Relaxed surfaces of Ta5Ga2C3 (R-3m)

Miller indices refer to the conventional cell with roughly a = 3.1 Å, c = 48.5 Å. A slab's termination, or an adsorbate's site, needn't be the most stable one. Unless it was free, the lattice is the bulk crystal's, which may come from another functional.

A (0001) slab (3 C, 2 Ga and 5 Ta atoms), relaxed in RPBE with the first 5 atoms held:
10
Lattice="3.1276 0 0 -1.5638 2.7086 0 0 0 29.1643" pbc="T T F"
Ta 0 0 6.228
C 0 1.806 7.413
Ta 1.564 0.903 8.663
Ga 0 0 10.889
Ta 1.564 0.903 13.098
C 0 1.806 14.358
Ta 0 0 15.674
C 1.564 0.903 16.998
Ta 0 1.806 18.251
Ga 0 0 20.532

A (0001) slab with CO added as an adsorbate (13 C, 8 Ga, 1 O and 20 Ta atoms), relaxed in RPBE with the first 20 atoms held:
42
Lattice="6.2553 0 0 -3.1276 5.4172 0 0 0 29.1643" pbc="T T F"
Ga 0 0 6.13
Ga 3.128 0 6.13
Ga -1.564 2.709 6.13
Ga 1.564 2.709 6.13
Ta 0 1.806 8.411
Ta 3.128 1.806 8.411
Ta -1.564 4.514 8.411
Ta 1.564 4.514 8.411
C 1.564 0.903 9.664
C 4.691 0.903 9.664
C 0 3.611 9.664
C 3.128 3.611 9.664
Ta 0 0 10.988
Ta 3.128 0 10.988
Ta -1.564 2.709 10.988
Ta 1.564 2.709 10.988
C 0 1.806 12.305
C 3.128 1.806 12.305
C -1.564 4.514 12.305
C 1.564 4.514 12.305
Ta 1.563 0.903 13.564
Ta 4.692 0.904 13.561
Ta -0.001 3.61 13.561
Ta 3.126 3.612 13.563
Ga -0.006 0.011 15.763
Ga 3.127 0.001 15.77
Ga 1.552 2.71 15.763
Ga 4.682 2.715 15.769
Ta 1.552 0.911 17.968
Ta 4.695 0.917 17.989
Ta -0.009 3.604 17.989
Ta 3.11 3.623 17.968
C -0.012 1.814 19.221
C 3.104 1.828 19.208
C -1.593 4.526 19.208
C 1.555 4.521 19.257
Ta 3.095 0.02 20.347
Ta 6.244 0.011 20.478
Ta 1.55 2.716 20.477
Ta 4.588 2.77 20.492
C 3.274 3.53 21.821
O 2.195 4.155 22.248

A (0001) slab with CO added as an adsorbate (13 C, 8 Ga, 1 O and 20 Ta atoms), relaxed in RPBE with the first 20 atoms held:
42
Lattice="6.2553 0 0 -3.1276 5.4172 0 0 0 29.1643" pbc="T T F"
Ga 0 0 6.13
Ga 3.128 0 6.13
Ga -1.564 2.709 6.13
Ga 1.564 2.709 6.13
Ta 0 1.806 8.411
Ta 3.128 1.806 8.411
Ta -1.564 4.514 8.411
Ta 1.564 4.514 8.411
C 1.564 0.903 9.664
C 4.691 0.903 9.664
C 0 3.611 9.664
C 3.128 3.611 9.664
Ta 0 0 10.988
Ta 3.128 0 10.988
Ta -1.564 2.709 10.988
Ta 1.564 2.709 10.988
C 0 1.806 12.305
C 3.128 1.806 12.305
C -1.564 4.514 12.305
C 1.564 4.514 12.305
Ta 1.564 0.903 13.565
Ta 4.691 0.903 13.56
Ta 0.001 3.61 13.56
Ta 3.126 3.61 13.56
Ga 1.564 2.711 15.763
Ga 4.691 2.7 15.767
Ga 0.013 5.41 15.767
Ga 3.115 5.41 15.767
Ta 1.564 0.899 17.948
Ta 4.691 0.898 18.012
Ta 0.009 3.605 17.982
Ta 3.118 3.605 17.982
C 0.014 1.795 19.224
C 3.114 1.795 19.224
C -1.564 4.524 19.154
C 1.564 4.51 19.269
Ta 1.564 2.676 20.392
Ta -3.09 5.404 20.448
Ta -0.037 5.404 20.448
Ta -1.564 2.763 20.471
C -1.564 4.187 21.924
O -1.564 5.351 22.433
